Relaxed structures: I41/amd YSi2(001) on P-4m2 Si3Ge(110) [diamond structure (100)]

2 cells of YSi2(001) on 1 of Si3Ge(110), with [110] along [1-10]; the film is strained by −1.7% and −2.1% in the plane and +2.7% along its normal. The learned potential PET-MAD placed the film on the substrate, for up to three pairs of terminations. DFT then relaxed up to 6 Å on each side of the interface, with the rest of the substrate held and the rest of the film rigid, and the same atoms of each slab alone.

The interface (9 Ge, 4 H, 43 Si and 8 Y atoms), relaxed in r2SCAN+rVV10:
64
Lattice="5.4703 0 0 0 5.496 0 0 0 53.76" pbc="T T F"
H 3.181 0.549 7.101
H 4.9 2.248 7.096
Si 4.038 1.404 7.968
H 0.775 4.768 8.348
H 1.963 3.562 8.482
Ge 5.4 0.074 9.33
Si 2.776 2.713 9.388
Si 1.348 1.402 10.702
Si 4.125 4.102 10.703
Si 0.007 2.755 12.082
Ge 2.729 5.493 12.066
Si 4.098 1.408 13.437
Si 1.374 4.09 13.447
Ge 0 0 14.81
Si 2.735 2.748 14.81
Si 1.368 1.401 16.178
Si 4.103 4.095 16.178
Ge 2.735 0 17.546
Si 0 2.748 17.546
Si 4.103 1.401 18.913
Si 1.368 4.095 18.913
Ge 0 0 20.281
Si 2.735 2.748 20.281
Si 1.368 1.401 21.648
Si 4.103 4.095 21.648
Ge 2.735 0 23.016
Si 0 2.748 23.016
Si 4.103 1.401 24.384
Si 1.368 4.095 24.384
Ge 0 0 25.751
Si 2.735 2.748 25.751
Si 1.39 1.377 27.129
Si 4.078 4.12 27.117
Si 5.462 2.753 28.421
Ge 2.741 5.486 28.573
Si 4.164 1.458 29.864
Si 1.317 4.018 29.866
Ge 0.062 0.039 31.232
Si 2.701 2.69 31.244
Si 3.636 4.553 32.384
Si 1.947 0.835 32.614
Si 5.275 2.938 33.483
Y 5.279 0.224 34.654
Y 2.505 2.931 34.675
Si 2.54 0.188 35.606
Si 5.247 2.963 35.82
Si 3.855 1.535 37.036
Si 1.193 4.365 37.037
Y 1.17 1.561 38.241
Y 3.882 4.333 38.261
Si 3.89 1.577 39.435
Si 1.155 4.325 39.435
Si 5.26 0.204 40.751
Si 2.525 2.952 40.751
Y 2.524 0.205 41.882
Y 5.26 2.953 41.882
Si 5.259 0.207 43.086
Si 2.524 2.955 43.086
Si 1.163 1.574 44.378
Si 3.898 4.322 44.378
Y 3.895 1.574 45.556
Y 1.16 4.322 45.556
Si 1.157 1.574 46.678
Si 3.892 4.322 46.678

The strained slab of I41/amd YSi2(001) alone (16 Si and 8 Y atoms), relaxed in r2SCAN+rVV10:
24
Lattice="5.4703 0 0 0 5.496 0 0 0 26.88" pbc="T T F"
Si 2.522 0.194 6.827
Si 5.258 2.942 6.827
Y 5.257 0.195 7.984
Y 2.522 2.943 7.984
Si 2.522 0.196 9.123
Si 5.257 2.943 9.123
Si 3.892 1.567 10.415
Si 1.157 4.315 10.415
Y 1.157 1.567 11.604
Y 3.892 4.315 11.604
Si 3.893 1.567 12.779
Si 1.158 4.315 12.779
Si 5.263 0.194 14.095
Si 2.527 2.942 14.095
Y 2.527 0.195 15.226
Y 5.262 2.943 15.226
Si 5.261 0.197 16.43
Si 2.526 2.945 16.43
Si 1.165 1.564 17.722
Si 3.901 4.312 17.722
Y 3.897 1.564 18.9
Y 1.162 4.312 18.9
Si 1.159 1.565 20.022
Si 3.894 4.312 20.022
